Relaxed structures: P4/nmm LaOCl(001) on I-42d MgGeP2(001)

2 cells of LaOCl(001) on 1 of MgGeP2(001), with [1-10] along [100]; the film is strained by −0.9% and −0.9% in the plane and +1.2% along its normal. The learned potential PET-MAD placed the film on the substrate, for up to three pairs of terminations. DFT then relaxed up to 6 Å on each side of the interface, with the rest of the substrate held and the rest of the film rigid, and the same atoms of each slab alone.

The interface (12 Cl, 7 Ge, 12 La, 7 Mg, 12 O and 14 P atoms), relaxed in r2SCAN+rVV10:
64
Lattice="5.7457 0 0 0 5.7457 0 0 0 53.76" pbc="T T F"
P 1.785 5.027 7.335
Mg 2.581 3.058 8.625
Ge 0.434 5.415 8.978
P 4.481 4.212 10.013
P 1.267 1.479 10.118
Mg 2.942 0.008 11.362
Ge 5.731 2.866 11.476
P 1.465 4.161 12.727
P 4.308 1.596 12.775
Mg 0 0 14.076
Ge 2.873 2.873 14.076
P 1.61 1.436 15.399
P 4.136 4.309 15.399
Ge 2.873 0 16.723
Mg 0 2.873 16.723
P 4.309 1.263 18.046
P 1.436 4.483 18.046
Ge 0 0 19.37
Mg 2.873 2.873 19.37
P 1.328 1.378 20.731
P 4.457 4.323 20.676
Ge 5.72 2.849 21.934
Mg 2.911 5.685 22.186
P 4.228 1.766 23.316
P 1.164 4.17 23.518
Ge 3.503 3.682 24.473
Mg 0.345 0.618 24.614
P 1.463 2.839 25.224
Cl 0.917 0.023 27.079
Cl 4.055 2.73 27.355
La 1.09 2.83 28.545
La 3.969 5.695 28.626
O 2.514 1.372 29.809
O 5.407 1.37 29.841
O 2.516 4.269 29.794
O 5.407 4.269 29.82
La 3.961 2.819 31.025
La 1.091 5.696 31.066
Cl 1.089 2.822 32.388
Cl 3.962 5.695 32.388
Cl 3.962 2.821 34.214
Cl 1.089 5.694 34.214
La 1.087 2.822 35.557
La 3.96 5.695 35.557
O 2.525 1.387 36.787
O 5.395 1.386 36.787
O 2.522 4.258 36.787
O 5.398 4.26 36.787
La 3.961 2.824 38.017
La 1.089 5.697 38.017
Cl 1.089 2.822 39.362
Cl 3.962 5.695 39.362
Cl 3.962 2.821 41.188
Cl 1.089 5.694 41.188
La 1.09 2.823 42.547
La 3.963 5.696 42.547
O 2.528 1.385 43.775
O 5.4 1.386 43.772
O 2.527 4.259 43.772
O 5.401 4.258 43.775
La 3.964 2.825 45.002
La 1.091 5.698 45.002
Cl 1.09 2.818 46.429
Cl 3.963 5.691 46.429

The strained slab of P4/nmm LaOCl(001) alone (12 Cl, 12 La and 12 O atoms), relaxed in r2SCAN+rVV10:
36
Lattice="5.7457 0 0 0 5.7457 0 0 0 33.6" pbc="T T F"
Cl 3.967 2.837 7.184
Cl 1.094 5.71 7.184
La 1.093 2.838 8.596
La 3.966 5.711 8.596
O 2.53 1.401 9.826
O 5.403 1.401 9.826
O 2.53 4.274 9.826
O 5.403 4.274 9.826
La 3.966 2.838 11.056
La 1.093 5.711 11.056
Cl 1.093 2.837 12.402
Cl 3.966 5.71 12.402
Cl 3.966 2.836 14.228
Cl 1.093 5.709 14.228
La 1.091 2.837 15.572
La 3.964 5.71 15.572
O 2.529 1.402 16.801
O 5.399 1.401 16.801
O 2.526 4.274 16.801
O 5.402 4.274 16.801
La 3.965 2.839 18.031
La 1.092 5.712 18.031
Cl 1.093 2.837 19.376
Cl 3.966 5.71 19.376
Cl 3.966 2.836 21.201
Cl 1.093 5.709 21.201
La 1.094 2.838 22.561
La 3.967 5.711 22.561
O 2.532 1.4 23.788
O 5.404 1.401 23.786
O 2.531 4.274 23.786
O 5.405 4.273 23.788
La 3.968 2.84 25.016
La 1.095 5.713 25.016
Cl 1.094 2.833 26.443
Cl 3.966 5.706 26.443
